Relaxed point defects in Ga4SbAs3 (P-43m)

Each is one defect in a periodic cell, named by the atoms that it adds and removes. Nearby atoms may have rearranged, and its site needn't be the most stable one. Unless it was free, the lattice is the bulk crystal's, which may come from another functional.

One Ga vacancy (As24Ga31Sb8), relaxed in r2SCAN+rVV10:
63
Lattice="11.5282 0 0 0 11.5282 0 0 0 11.5282" pbc="T T T"
As 8.631 2.888 0.005
Sb 5.748 5.748 0.01
As 2.888 8.631 0.005
As 8.721 8.721 0.023
Sb 0.38 0.38 0.38
Ga 4.177 4.177 1.427
Ga 7.229 1.47 1.47
Ga 10.026 4.247 1.526
Ga 1.47 7.229 1.47
Ga 7.277 7.277 1.485
Ga 4.247 10.026 1.526
Ga 10.173 10.173 1.51
As 11.51 2.728 2.728
As 2.728 11.51 2.728
As 8.631 0.005 2.888
As 5.715 2.853 2.853
As 2.853 5.715 2.853
As 8.627 5.766 2.89
As 0.005 8.631 2.888
As 5.766 8.627 2.89
Ga 4.177 1.427 4.177
Ga 10.026 1.526 4.247
Ga 1.427 4.177 4.177
Ga 1.526 10.026 4.247
Ga 7.217 4.251 4.251
Ga 4.251 7.217 4.251
Ga 10.024 7.248 4.279
Ga 7.248 10.024 4.279
Sb 5.748 0.01 5.748
As 2.853 2.853 5.715
Sb 0.01 5.748 5.748
Sb 11.517 11.517 5.722
As 8.627 2.89 5.766
Sb 5.759 5.759 5.759
As 2.89 8.627 5.766
As 8.657 8.657 5.787
Ga 1.47 1.47 7.229
Ga 4.251 4.251 7.217
Ga 10.024 4.279 7.248
Ga 4.279 10.024 7.248
Ga 7.277 1.485 7.277
Ga 1.485 7.277 7.277
Ga 7.253 7.253 7.253
Ga 10.061 10.061 7.279
As 2.888 0.005 8.631
As 0.005 2.888 8.631
As 5.766 2.89 8.627
As 2.89 5.766 8.627
As 8.721 0.023 8.721
As 8.657 5.787 8.657
As 0.023 8.721 8.721
As 5.787 8.657 8.657
Ga 4.247 1.526 10.026
Ga 1.526 4.247 10.026
Ga 7.248 4.279 10.024
Ga 4.279 7.248 10.024
Ga 10.061 7.279 10.061
Ga 7.279 10.061 10.061
Ga 10.173 1.51 10.173
Ga 1.51 10.173 10.173
As 2.728 2.728 11.51
Sb 11.517 5.722 11.517
Sb 5.722 11.517 11.517
